Relaxed structures: amorphous Ta32Ti31Al27Si10 oxide

A learned potential made each cell by melting and quenching, and DFT then relaxed it at 0 K.

A cell of the glass, with its volume free (Al9O67Si3Ta11Ti10), relaxed in r2SCAN+rVV10:
100
Lattice="10.7104 0 0 0 10.7104 0 0 0 10.7104" pbc="T T T"
O 6.321 3.078 0.05
Al 9.928 0.18 0.145
O 8.655 4.554 0.128
O 7.603 8.292 0.439
O 3.13 10.318 0.537
O 0.288 5.193 0.562
Ti 4.307 5.661 0.57
O 2.241 2.425 1.084
Ti 7.087 10.354 1.11
O 0.83 0.259 1.168
O 4.741 7.403 1.271
O 10.058 7.757 1.349
Ti 0.915 6.869 1.38
O 4.551 4.108 1.546
O 10.223 2.742 1.733
O 9.029 10.465 1.675
Al 5.788 2.797 1.769
O 5.923 0.964 1.906
Ta 9.603 4.64 1.959
Ti 2.234 9.949 2.04
Ti 8.438 7.746 2.104
O 2.926 5.858 2.201
O 8.196 6 2.322
O 1.879 8.209 2.511
Ti 0.787 1.816 2.569
O 7.173 3.424 2.671
O 7.239 9.424 2.782
O 0.137 5.657 2.918
O 4.075 9.462 2.856
Ta 3.803 7.567 3.04
Ta 3.217 4.015 3.115
O 2.544 0.675 3.155
O 4.473 2.505 3.228
Ti 4.516 0.593 3.33
O 10.475 0.652 3.641
O 1.511 3.282 3.58
O 9.407 3.849 3.825
O 5.498 7.072 3.803
O 9.299 8.266 3.775
Ta 8.859 10.336 3.753
O 7.762 1.14 4.27
Ta 7.764 2.998 4.39
O 3.7 4.845 4.608
O 3.111 7.503 4.793
O 5.101 0.46 4.943
Ti 0.067 4.431 5.199
O 1.325 5.66 5.364
Si 5.913 7.17 5.362
O 6.574 4.027 5.478
O 7.427 6.556 5.491
O 8.911 9.813 5.57
Ta 9.404 7.91 5.766
O 6.112 8.702 5.844
O 8.87 3.438 6.085
O 9.631 5.811 6.067
O 2.909 10.078 6.104
O 0.673 3.097 6.244
Ta 2.97 6.186 6.231
O 0.389 8.389 6.297
O 4.927 6.406 6.403
Al 4.28 0.42 6.502
Ta 7.868 4.958 6.604
O 3.797 2.031 6.839
O 0.598 0.48 7.168
O 2.841 4.576 7.208
Ta 1.582 9.653 7.251
O 8.512 7.997 7.369
O 2.406 7.438 7.643
Ti 6.475 9.091 7.599
Si 3.368 3.197 7.848
O 4.996 10.2 7.88
Ta 0.164 2.324 7.953
O 9.103 1.725 8.074
O 7.819 10.15 8.225
O 6.554 1.705 8.396
O 7.458 4.745 8.386
O 10.494 4.028 8.623
O 2.099 2.497 8.74
Si 7.891 0.955 8.782
O 4.556 3.654 8.815
O 6.662 7.865 8.88
O 2.4 10.124 8.91
Ti 8.704 8.26 9.326
O 9.542 6.726 9.357
Al 2.769 7.288 9.384
Al 5.386 2.32 9.47
O 4.21 8.227 9.614
Al 4.2 10.036 9.638
O 4.105 1.194 9.832
O 0.266 1.323 9.805
Al 10.003 5.139 9.817
O 9.925 9.46 9.803
O 3.177 5.675 9.965
Al 7.053 4.594 10.112
O 8.175 0.764 10.402
Ta 2.153 1.228 10.405
O 6.008 5.938 10.524
Al 5.82 7.886 10.496
O 1.545 7.588 10.595
O 5.773 9.82 10.634

A cell of the glass, with its volume free (Al9O69Si3Ta11Ti11), relaxed in r2SCAN+rVV10:
103
Lattice="10.6593 0 0 0 10.6593 0 0 0 10.6593" pbc="T T T"
Al 8.505 0.578 0.185
O 9.282 6.709 0.314
O 4.341 6.79 0.256
O 5.468 2.585 0.429
O 9.036 9.588 0.743
Al 3.393 10.165 0.896
O 1.575 0.22 0.989
O 8.261 4.372 1.116
O 0.813 4.038 1.411
O 2.207 6.903 1.387
O 7.229 0.896 1.475
O 5.959 5.472 1.537
Ta 7.748 6.069 1.467
O 5.023 9.654 1.483
Al 7.739 2.726 1.564
O 3.628 4.206 1.657
O 3.537 1.131 1.93
Ti 4.223 5.913 1.912
Ta 4.63 2.621 2.091
O 0.039 8.077 2.394
O 7.382 8.409 2.405
O 2.541 9.357 2.529
Ti 9.322 9.213 2.614
O 9.205 2.397 2.663
Ta 6.283 10.247 2.698
Al 1.812 0.445 2.897
O 6.531 3.182 2.889
Ta 0.081 3.555 3
Ta 1.786 7.732 3.126
O 1.619 2.249 3.196
O 9.985 5.297 3.156
O 10.646 10.633 3.307
O 7.829 6.13 3.426
O 5.515 1.117 3.518
O 2.993 6.177 3.498
O 8.168 10.558 3.529
O 5.305 6.758 3.562
O 4.261 3.367 3.992
O 8.898 8.233 4.321
Al 2.56 3.208 4.374
Ta 6.894 7.635 4.362
O 5.982 9.321 4.374
Ta 9.425 0.935 4.541
O 1.25 4.366 4.469
O 2.356 0.254 4.639
Ta 9.621 6.395 4.646
O 0.648 7.159 4.692
Ta 6.09 2.758 4.805
O 2.936 8.252 4.937
O 10.248 2.601 4.955
Ti 4.018 6.758 4.984
O 7.616 1.717 5.506
O 6.696 4.285 5.726
O 7.917 6.744 5.891
O 5.57 7.456 5.949
O 9.619 5.003 6.033
Ti 2.528 9.846 6.019
O 9.718 0.021 6.081
O 4.88 2.018 6.082
O 2.356 2.832 6.064
O 3.821 5.396 6.134
Ti 0.461 3.773 6.303
O 6.92 10.084 6.783
O 1.089 9.44 6.909
Si 3.54 2.184 6.992
Ti 5.644 8.943 7.057
Al 7.523 1.001 7.203
Ta 7.718 5.233 7.194
O 1.38 5.118 7.294
O 2.938 0.779 7.439
O 3.895 9.304 7.443
O 0.083 2.762 7.705
Al 10.344 10.226 7.781
O 8.183 3.532 7.9
Ta 3.106 5.083 7.907
O 3.814 3.319 8.127
O 9.005 0.953 8.231
O 6.204 1.575 8.279
O 6.191 5.51 8.312
O 8.9 6.152 8.449
O 3.755 6.807 8.538
O 6.27 8.3 8.646
O 9.296 8.995 8.653
Al 2.966 10.222 8.792
Ti 9.345 2.677 8.994
O 1.074 0.001 9.061
Ti 5.539 6.81 9.453
O 0.725 6.942 9.536
O 10.363 4.437 9.734
Si 10.011 6.064 9.651
O 2.511 5.082 9.818
Ti 5.901 1.148 9.926
Ti 8.082 8.684 9.872
O 7.214 10.342 9.885
O 4.16 0.352 9.951
O 1.771 2.354 10.044
Ti 2.442 7.133 10.214
O 2.832 8.957 10.157
O 7.918 2.26 10.344
Si 0.99 0.997 10.367
Al 1.327 3.96 10.434
O 10.094 1.381 10.575
O 6.97 7.174 10.609

A cell of the glass, with its volume free (Al9O69Si4Ta11Ti10), relaxed in r2SCAN+rVV10:
103
Lattice="11.0182 0 0 0 11.0182 0 0 0 11.0182" pbc="T T T"
Al 6.26 0.13 0.035
O 10.026 5.837 0.027
O 1.386 2.332 0.358
O 8.475 3.724 0.854
Al 0.415 0.886 1.007
O 4.404 5.955 0.998
O 9.626 0.851 1.157
Si 4.125 4.359 1.166
Si 9.519 4.889 1.273
O 9.017 8.16 1.263
O 6.583 8.332 1.296
O 0.741 7.739 1.389
O 1.387 10.462 1.411
Ta 4.761 7.671 1.613
O 5.562 10.82 1.623
O 5.533 3.773 1.654
O 10.846 4.29 1.92
O 2.925 3.97 2.105
Al 1.303 3.423 2.178
O 8.612 5.809 2.299
O 3.26 8.369 2.468
Al 8.633 0.842 2.553
O 0.723 1.753 2.611
Ti 7.799 7.371 2.552
Ta 1.385 9.056 2.598
O 7.227 1.792 2.894
O 5.92 6.837 3.103
Ti 5.92 3.036 3.242
O 7.812 10.364 3.187
Ta 5.879 0.134 3.447
O 10.655 9.569 3.433
O 4.745 1.653 3.599
O 9.674 0.878 3.957
O 1.33 3.639 4.064
O 0.995 7.494 4.054
O 8.357 8.051 4.201
O 2.209 10.109 4.175
O 4.863 9.804 4.335
Ta 0.036 2.131 4.398
Ti 9.215 9.842 4.41
O 6.094 4.219 4.512
O 3.754 5.478 4.533
Al 5.422 5.855 4.552
O 9.778 3.422 4.879
O 8.205 5.49 4.992
Al 2.469 4.531 5.086
O 6.581 0.681 5.288
Ta 3.379 9.921 5.583
O 0.76 1.261 5.838
O 5.982 6.951 5.831
Ta 0.718 7.492 5.796
Ti 8.523 6.951 5.88
O 10.044 8.558 5.999
O 1.658 5.807 6.146
O 8.825 10.782 6.07
Ti 8.977 4.274 6.245
O 10.229 6.123 6.238
O 2.148 8.615 6.36
O 3.356 0.535 6.522
O 2.271 3.459 6.514
O 7.884 2.856 6.732
Al 2.085 1.755 6.849
O 7.602 8.596 6.831
Ta 7.403 1.082 6.88
Si 6.033 8.108 6.933
O 4.8 9.178 6.925
O 10.384 3.795 7.494
O 7.941 5.818 7.473
Ta 0.858 4.844 7.659
Ta 9.264 9.587 7.67
O 5.803 1.186 7.838
O 0.072 10.099 7.801
O 8.418 0.098 8.44
O 5.886 7.636 8.487
O 1.952 1.462 8.582
Ti 4.349 0.414 8.74
O 0.405 6.3 8.702
O 3.207 7.049 8.782
O 3.012 9.998 8.839
O 2.106 4.198 8.948
O 4.965 5.227 8.857
Ta 6.747 5.697 8.983
Ti 4.167 8.455 9.105
O 9.063 8.578 9.243
Ti 1.134 10.256 9.238
O 7.279 4.019 9.587
Al 3.353 5.428 9.613
O 5.435 10.345 9.67
O 9.107 2.167 9.838
O 0.907 8.647 9.916
Ti 2.522 2.563 10.014
O 3.988 1.441 10.153
O 10.986 0.195 10.297
Al 9.182 0.517 10.377
O 7.308 6.707 10.444
Si 7.9 2.906 10.584
O 3.749 3.936 10.663
Ta 0.558 6.908 10.686
O 2.068 5.938 10.839
O 4.316 8.308 10.903
Ti 8.007 8.424 10.89
O 7.87 10.343 10.889
O 6.825 1.768 10.987

A cell of the glass, with its volume free (Al10O68Si3Ta10Ti11), relaxed in r2SCAN+rVV10:
102
Lattice="10.8444 0 0 0 10.8444 0 0 0 10.8444" pbc="T T T"
O 9.928 2.965 0.279
O 8.333 0.54 0.353
O 4.235 10.377 0.418
Al 5.958 5.266 0.564
O 2.445 6.402 0.575
O 5.088 2.137 0.699
O 1.965 3.453 0.888
Al 3.092 4.699 1.083
O 7.491 5.439 1.34
O 0.122 7.355 1.274
O 0.194 1.311 1.523
Al 0.395 3.103 1.473
O 2.024 9.071 1.472
Ti 4.719 0.665 1.713
O 4.713 5.115 1.86
Ta 8.217 0.043 2.118
O 10.083 9.961 2.109
O 6.262 10.427 2.194
Ta 1.341 10.751 2.156
O 2.971 0.822 2.295
Ta 2.025 7.276 2.292
O 8.006 8.726 2.297
O 7.974 1.737 2.796
O 2.334 5.32 2.852
Si 7.532 5.67 2.899
O 3.736 7.591 2.895
Ta 9.783 8.102 2.867
O 0.296 3.667 3.105
O 6.317 6.88 3.168
Al 4.676 6.154 3.278
O 8.925 6.42 3.276
O 5.176 1.893 3.505
O 7.026 4.38 3.707
Ta 6.511 8.87 3.691
O 0.746 7.321 3.766
Al 6.873 2.638 3.857
Si 1.584 4.207 3.887
O 1.208 10.456 3.945
O 2.738 3.096 4.153
O 7.695 10.372 4.263
O 4.912 9.455 4.432
Si 3.933 2.089 4.617
O 9.728 8.805 4.557
O 4.412 5.694 4.899
O 3.279 0.712 5.171
O 1.104 4.989 5.226
Al 0.281 6.552 5.339
O 7.125 8.079 5.254
O 7.384 2.287 5.498
O 10.249 0.399 5.644
O 4.839 2.941 5.722
Ti 8.829 10.22 5.765
Ti 1.236 10.795 5.882
O 9.525 6.374 5.995
Ti 4.343 9.997 6.1
O 2.596 9.331 6.251
Ta 4.747 4.767 6.457
Ti 7.995 7.072 6.49
O 5.34 0.567 6.627
O 6.748 5.547 6.586
O 1.278 6.938 6.762
Ti 6.471 1.865 6.923
O 3.036 4.44 6.991
O 1.623 1.231 7.08
O 8.812 8.844 7.056
O 7.858 0.394 7.267
O 5.147 8.819 7.304
O 0.454 9.584 7.311
Al 1.538 5.212 7.35
Al 1.762 8.445 7.539
O 0.212 4.188 7.797
O 5.812 3.61 7.9
O 4.772 6.003 8.081
O 7.349 7.226 8.288
Al 9.969 9.072 8.358
O 8.511 4.739 8.599
Ta 6.754 5.373 8.645
O 3.178 10.436 8.669
Ti 2.079 1.16 8.824
Ti 5.824 8.285 8.92
O 2.001 5.912 8.998
Ti 7.833 0.358 9.119
O 6.253 1.451 9.072
O 8.909 2.007 9.118
O 3.425 2.327 9.069
Ta 9.972 3.67 9.212
O 10.079 7.574 9.249
O 0.526 2.09 9.346
O 1.636 8.362 9.341
O 9.659 10.436 9.389
Al 3.693 6.215 9.524
O 6.799 9.656 9.488
Ta 5.106 2.787 9.784
O 4.086 8.004 9.777
O 6.539 4.063 10.215
O 6.057 6.524 10.156
Ta 0.602 6.803 10.235
Ti 2.927 9.581 10.203
O 10.652 5.15 10.318
O 4.122 4.658 10.381
O 1.432 0.074 10.495
Ti 10.325 1.073 10.482

A cell of the glass, with its volume free (Al9O69Si4Ta11Ti10), relaxed in r2SCAN+rVV10:
103
Lattice="10.8474 0 0 0 10.8474 0 0 0 10.8474" pbc="T T T"
O 4.401 5.58 0.065
Ta 9.416 1.201 0.192
Ti 2.401 5.761 0.212
O 0.282 2.138 0.376
O 0.589 5.014 0.481
Al 8.991 8.987 0.6
O 5.167 9.509 0.579
O 10.095 10.339 0.572
O 1.816 7.372 0.844
Al 4.582 3.8 0.901
O 6.437 7.229 0.899
O 2.705 3.976 0.954
O 4.371 1.932 1.112
O 10.024 7.81 1.422
Ta 9.92 5.906 1.604
Si 6.179 8.701 1.556
O 7.638 9.443 1.709
O 1.607 9.748 1.693
Ta 1.14 3.057 1.761
O 8.635 1.409 1.956
O 2.263 1.527 2.136
O 10.267 3.883 2.355
O 4.725 4.395 2.526
Ti 1.27 8.108 2.675
Ti 4.404 1.119 2.805
O 6.059 0.535 2.914
O 8.535 5.891 2.858
O 0.553 6.304 2.968
O 5.499 8.433 2.994
Al 7.773 0.151 3.07
O 0.099 1.681 3.147
Al 9.313 2.513 3.223
Ta 1.369 0.197 3.348
O 2.099 4.049 3.529
O 3.375 10.489 3.511
O 2.777 7.855 3.564
Si 3.819 3.978 3.78
O 0.503 9.421 3.835
O 8.14 3.663 3.983
O 4.128 2.4 4.065
O 8.401 9.678 4.138
Ti 4.294 8.887 4.218
O 8.447 1.324 4.348
Al 0.964 5.195 4.299
Ta 8.589 5.472 4.745
O 10.307 4.726 5.01
O 4.081 4.945 5.011
O 7.499 7.108 4.988
O 1.73 0.943 5.06
O 5.412 10.003 5.207
Ti 7.807 2.535 5.595
O 1.656 6.18 5.589
O 9.875 7.199 5.621
Ta 8.48 8.594 5.58
Al 3.402 6.297 5.788
O 4.316 7.78 5.767
O 6.295 1.61 5.931
O 7.538 4.529 6.083
O 9.37 2.357 6.565
Al 0.537 7.153 6.563
Ti 2.232 1.485 6.664
Ta 5.595 0.058 6.799
O 1.338 8.677 6.805
O 3.887 0.901 6.941
O 2.371 3.386 6.855
O 7.348 9.291 6.924
O 9.808 9.612 7.119
O 6.349 6.541 7.329
O 1.131 0.42 7.624
O 3.638 6.175 7.552
Al 4.915 7.565 7.588
Si 0.539 9.751 7.69
O 4.77 9.385 7.874
O 5.136 4.088 7.961
Ta 6.911 4.914 7.979
O 7.331 2.846 8.088
O 0.067 6.553 8.139
O 6.988 0.383 8.191
Ta 3.284 4.257 8.218
Ti 9.366 2.689 8.32
O 8.93 4.75 8.32
Ti 8.446 10.082 8.453
O 0.137 3.447 8.813
O 9.509 0.795 8.969
Ta 10.535 5.214 9.34
O 2.007 5.344 9.348
O 0.485 9.36 9.276
O 5.263 7.665 9.43
O 5.023 0.756 9.545
O 3.185 2.847 9.468
Ta 6.702 1.869 9.688
O 6.767 5.535 9.774
O 2.968 8.425 9.782
O 8.417 8.894 9.767
Ti 4.401 9.558 9.75
O 8.583 2.786 10.201
O 2.792 10.772 10.34
Al 3.655 1.448 10.405
Si 5.724 6.523 10.477
O 5.847 3.229 10.613
O 7.544 0.539 10.712
O 9.244 5.808 10.689
Ti 1.667 9.305 10.664

A cell of the glass, with its volume free (Al9O69Si3Ta11Ti11), relaxed in r2SCAN+rVV10:
103
Lattice="10.7721 0 0 0 10.7721 0 0 0 10.7721" pbc="T T T"
O 5.032 7.897 0.018
O 7.283 3.571 0.103
O 5.099 5.314 0.55
O 10.443 7.867 0.504
Al 6.305 6.751 0.601
O 5.277 2.201 0.835
O 0.501 10.762 1.091
O 7.519 0.196 1.196
Si 4.18 1.049 1.199
O 7.37 8.145 1.214
O 10.446 2.503 1.275
Al 3.88 8.598 1.344
Ta 3.133 5.139 1.45
O 4.885 10.381 1.381
Ta 9.614 0.682 1.495
O 3.087 6.937 1.477
Al 9.103 8.105 1.549
Ta 5.893 3.848 1.575
O 7.049 5.574 1.891
O 1.367 4.611 1.988
O 2.602 9.42 2.271
Si 0.307 3.451 2.418
Ti 6.533 9.489 2.429
O 9.312 9.625 2.42
O 3.464 1.628 2.535
O 5.25 8.354 2.606
O 4.317 4.231 2.657
O 9.122 6.959 2.91
O 6.97 3.329 3.142
O 9.833 4.217 3.148
O 9.348 1.397 3.277
Ta 8.342 5.302 3.287
O 1.048 2.57 3.574
O 6.084 0.482 3.951
O 0.413 8.449 3.961
Ta 2.089 9.144 4.021
O 1.224 0.207 4.056
Ti 2.62 1.611 4.101
O 7.479 8.872 4.061
Al 9.442 8.906 4.101
O 3.291 7.549 4.187
Ti 10.511 1.199 4.632
O 3.579 10.72 4.607
Ti 6.513 2.313 4.707
O 7.73 5.277 4.989
Si 5.104 10.612 5.119
O 9.574 10.404 5.162
O 3.347 2.705 5.332
O 9.153 7.69 5.397
O 5.721 3.685 5.607
O 7.936 2.215 5.719
O 5.715 6.716 5.691
Ti 7.061 8.099 5.725
O 5.327 9.101 5.656
O 10.511 2.627 5.77
Ti 3.918 7.411 5.813
O 2.463 8.883 6.049
O 3.271 5.644 6.143
O 5.496 0.901 6.308
O 1.335 0.697 6.52
Al 6.636 5.26 6.514
Ta 3.99 3.946 6.75
O 9.832 4.864 6.714
Ta 9.981 6.725 6.815
O 1.022 6.646 6.905
Al 9.309 10.159 6.882
Ta 9.156 3.02 6.998
O 7.799 9.256 7.04
O 7.738 6.702 7.097
O 10.662 9.077 7.265
Ta 1.623 9.99 7.421
O 9.515 0.984 7.63
O 7.641 4.187 7.708
O 5.264 4.938 7.66
Al 2.297 6.054 7.96
O 3.411 7.481 8.007
O 2.532 4.259 8.069
O 3.541 10.251 8.105
Ti 5.258 0.895 8.174
O 4.12 2.36 8.191
O 5.892 8.052 8.302
O 9.619 7.006 8.702
Ti 7.599 7.823 8.66
O 6.846 1.449 8.782
O 9.476 3.093 8.919
Al 10.425 1.312 9.148
Ta 4.308 8.737 9.172
O 0.909 10.635 9.212
O 1.032 2.37 9.355
Ti 2.668 2.844 9.424
O 5.549 10.341 9.524
Ta 8.232 4.474 9.631
O 1.586 6.259 9.591
O 8.078 9.332 9.619
O 7.311 6.275 9.885
Ti 7.369 0.141 10.115
Ti 10.72 6.542 10.155
O 9.193 0.892 10.342
O 2.914 9.123 10.522
O 2.971 3.991 10.726
O 9.683 5.101 10.669
Al 1.807 10.492 10.746
O 3.045 1.07 10.765
